Relaxed surfaces of FeRuTiSi (P4/nmm)

Miller indices refer to the conventional cell with roughly a = 4.1 Å, c = 5.8 Å. A slab's termination, or an adsorbate's site, needn't be the most stable one. Unless it was free, the lattice is the bulk crystal's, which may come from another functional.

A (100) slab (6 Fe, 6 Ru, 6 Si and 6 Ti atoms), relaxed in r2SCAN:
24
Lattice="4.1143 0 0 0 5.8103 0 0 0 24.9856" pbc="T T F"
Ti 1.029 4.447 7.295
Si 1.029 1.365 7.385
Ru 3.086 2.827 7.375
Fe 3.086 0.076 7.523
Ti 3.086 1.373 9.425
Ru 1.029 2.93 9.385
Si 3.086 4.4 9.366
Fe 1.029 5.785 9.416
Si 1.029 1.402 11.469
Ru 3.086 2.914 11.464
Ti 1.029 4.436 11.46
Fe 3.086 5.809 11.479
Fe 1.029 0.001 13.507
Ti 3.086 1.374 13.526
Ru 1.029 2.897 13.522
Si 3.086 4.408 13.516
Fe 3.086 0.025 15.569
Si 1.029 1.41 15.619
Ru 3.086 2.88 15.6
Ti 1.029 4.437 15.56
Fe 1.029 5.734 17.463
Ru 1.029 2.984 17.611
Si 3.086 4.446 17.601
Ti 3.086 1.363 17.69

A (112) slab (10 Fe, 10 Ru, 10 Si and 10 Ti atoms), relaxed in r2SCAN:
40
Lattice="5.8184 0 0 0 8.2227 0 0 0 23.0399" pbc="T T F"
Ti 0 8.124 7.307
Ti 0 4.173 7.39
Si 2.909 8.138 7.382
Ru 1.512 2.075 7.469
Ru 4.306 2.075 7.469
Si 2.909 4.159 7.476
Fe 1.545 6.126 7.547
Fe 4.274 6.126 7.547
Si 0 6.111 9.396
Ti 2.909 6.102 9.445
Ru 1.435 0 9.453
Ru 4.384 0 9.453
Si 0 2.091 9.455
Ti 2.909 2.101 9.515
Fe 1.423 4.093 9.461
Fe 4.396 4.093 9.461
Fe 1.452 2.047 11.52
Fe 4.366 2.047 11.52
Ti 0 4.038 11.465
Si 2.909 4.063 11.488
Ru 1.441 6.158 11.52
Ru 4.377 6.158 11.52
Si 2.909 0.031 11.552
Ti 0 0.056 11.575
Ti 2.909 1.993 13.525
Fe 1.423 0.001 13.579
Fe 4.396 0.001 13.579
Si 0 2.003 13.585
Ru 1.435 4.094 13.587
Ru 4.384 4.094 13.587
Si 0 6.206 13.644
Ti 2.909 6.215 13.595
Fe 1.545 6.191 15.493
Fe 4.274 6.191 15.493
Ru 1.512 2.019 15.571
Ru 4.306 2.019 15.571
Ti 0 8.144 15.65
Si 2.909 8.157 15.564
Ti 0 4.193 15.733
Si 2.909 4.179 15.658

A (001) slab (12 Fe, 12 Ru, 12 Si and 12 Ti atoms), relaxed in r2SCAN:
48
Lattice="5.8184 0 0 0 5.8184 0 0 0 32.1308" pbc="T T F"
Ru 2.909 1.455 7.579
Ru 2.909 4.364 7.579
Ti 1.392 0 8.775
Ti 4.427 2.909 8.775
Si 4.33 0 8.906
Si 1.488 2.909 8.906
Fe 0 1.455 10.238
Fe 0 4.364 10.238
Fe 2.909 1.455 10.251
Fe 2.909 4.364 10.251
Si 1.445 0 11.647
Ti 4.364 0 11.635
Ti 1.454 2.909 11.635
Si 4.374 2.909 11.647
Ru 0 1.455 13.162
Ru 2.909 1.455 13.158
Ru 0 4.364 13.162
Ru 2.909 4.364 13.158
Ti 1.456 0 14.692
Si 4.363 0 14.656
Si 1.456 2.909 14.656
Ti 4.362 2.909 14.692
Fe 0 1.455 16.067
Fe 2.909 1.455 16.064
Fe 0 4.364 16.067
Fe 2.909 4.364 16.064
Ti 4.365 0 17.439
Ti 1.453 2.909 17.439
Si 1.454 0 17.475
Si 4.365 2.909 17.475
Ru 0 1.455 18.973
Ru 2.909 1.455 18.969
Ru 0 4.364 18.973
Ru 2.909 4.364 18.969
Ti 1.455 0 20.496
Si 4.354 0 20.484
Si 1.465 2.909 20.484
Ti 4.363 2.909 20.496
Fe 0 1.455 21.88
Fe 2.909 1.455 21.893
Fe 0 4.364 21.88
Fe 2.909 4.364 21.893
Si 1.421 0 23.225
Si 4.397 2.909 23.225
Ti 4.301 0 23.356
Ti 1.518 2.909 23.356
Ru 0 1.455 24.552
Ru 0 4.364 24.552

A (113) slab (28 Fe, 28 Ru, 28 Si and 28 Ti atoms), relaxed in r2SCAN:
112
Lattice="10.8809 0 0 -3.1113 11.2132 0 0 0 25.9852" pbc="T T F"
Ru 9.861 1.191 7.526
Ru 9.068 4.052 7.528
Ti 0.453 3.137 7.802
Si 1.208 0.352 7.924
Si -0.351 5.926 7.932
Ti -1.148 8.749 7.898
Fe 2.698 2.155 8.314
Fe 1.854 5.142 8.307
Fe 1.037 7.795 8.298
Fe 0.247 10.682 8.301
Si 4.97 1.366 8.538
Ti 4.216 4.179 8.458
Si 3.35 6.99 8.494
Ti 2.646 9.797 8.451
Ru 7.38 0.59 8.957
Ru 6.637 3.293 8.956
Ru 5.758 6.228 8.995
Ru 5.027 8.847 8.997
Ti 8.159 5.386 9.265
Ti 6.66 10.805 9.269
Si 8.996 2.49 9.405
Si 7.392 8.093 9.461
Fe 0.368 1.622 9.804
Fe -0.405 4.399 9.802
Fe -1.216 7.261 9.793
Fe -1.966 9.976 9.797
Si 1.9 3.543 10.119
Si 0.348 9.157 10.145
Ti 2.668 0.738 10.177
Ti 1.111 6.348 10.174
Ru 4.278 2.711 10.572
Ru 3.497 5.474 10.572
Ru 2.701 8.325 10.571
Ru 1.948 11.09 10.57
Si 5.867 4.644 10.942
Si 4.312 10.257 10.944
Ti 6.641 1.841 10.993
Ti 5.065 7.444 11.034
Fe 8.939 0.941 11.337
Fe 8.144 3.798 11.332
Fe 7.37 6.569 11.367
Fe 6.592 9.383 11.372
Si 0.335 0.096 11.737
Ti -0.449 2.891 11.714
Si -1.221 5.696 11.727
Ti -2 8.506 11.744
Ru 1.94 2.056 12.212
Ru 1.163 4.839 12.204
Ru 0.383 7.665 12.212
Ru -0.387 10.454 12.22
Si 2.742 6.797 12.643
Si 4.304 1.195 12.662
Ti 3.548 3.999 12.67
Ti 1.99 9.615 12.676
Fe 6.592 0.323 12.992
Fe 5.819 3.12 12.993
Fe 5.041 5.922 12.993
Fe 4.258 8.735 12.992
Si 8.106 2.248 13.323
Ti 7.309 5.042 13.309
Si 6.557 7.859 13.342
Ti 5.751 10.658 13.316
Ru 10.47 1.388 13.773
Ru 9.686 4.203 13.765
Ru 8.916 6.992 13.773
Ru 8.136 9.817 13.781
Si 1.195 3.348 14.248
Ti 0.418 6.151 14.241
Ti 1.978 0.552 14.271
Si -0.361 8.96 14.258
Fe 3.472 2.503 14.648
Fe 2.707 5.274 14.614
Fe 1.929 8.088 14.618
Fe 1.156 10.858 14.653
Ti 5.77 1.602 14.992
Si 4.987 4.399 15.041
Ti 4.234 7.212 14.951
Si 3.432 10.013 15.043
Ru 8.132 0.733 15.413
Ru 7.351 3.567 15.416
Ru 6.598 6.332 15.414
Ru 5.803 9.182 15.413
Ti 9.743 2.705 15.808
Si 8.951 5.499 15.84
Ti 8.188 8.309 15.811
Si 7.399 11.113 15.866
Fe 1.161 1.822 16.182
Fe 0.384 4.68 16.188
Fe -0.365 7.396 16.192
Fe -1.177 10.258 16.183
Si 1.907 6.563 16.524
Si 3.414 0.954 16.58
Ti 2.639 3.852 16.716
Ti 1.14 9.271 16.721
Ru 5.773 0.15 17.029
Ru 5.031 2.853 17.028
Ru 4.272 5.809 16.988
Ru 3.541 8.428 16.99
Si 7.441 2.077 17.447
Ti 6.653 4.86 17.534
Si 5.95 7.667 17.492
Ti 5.083 10.477 17.527
Fe 9.713 1.289 17.671
Fe 9.052 3.975 17.685
Fe 8.262 6.862 17.687
Fe 7.445 9.515 17.679
Si 0.321 3.092 18.061
Ti -0.434 5.907 18.087
Si -1.231 8.731 18.053
Ti 1.077 0.306 18.183
Ru 2.55 2.253 18.46
Ru 0.232 10.604 18.457
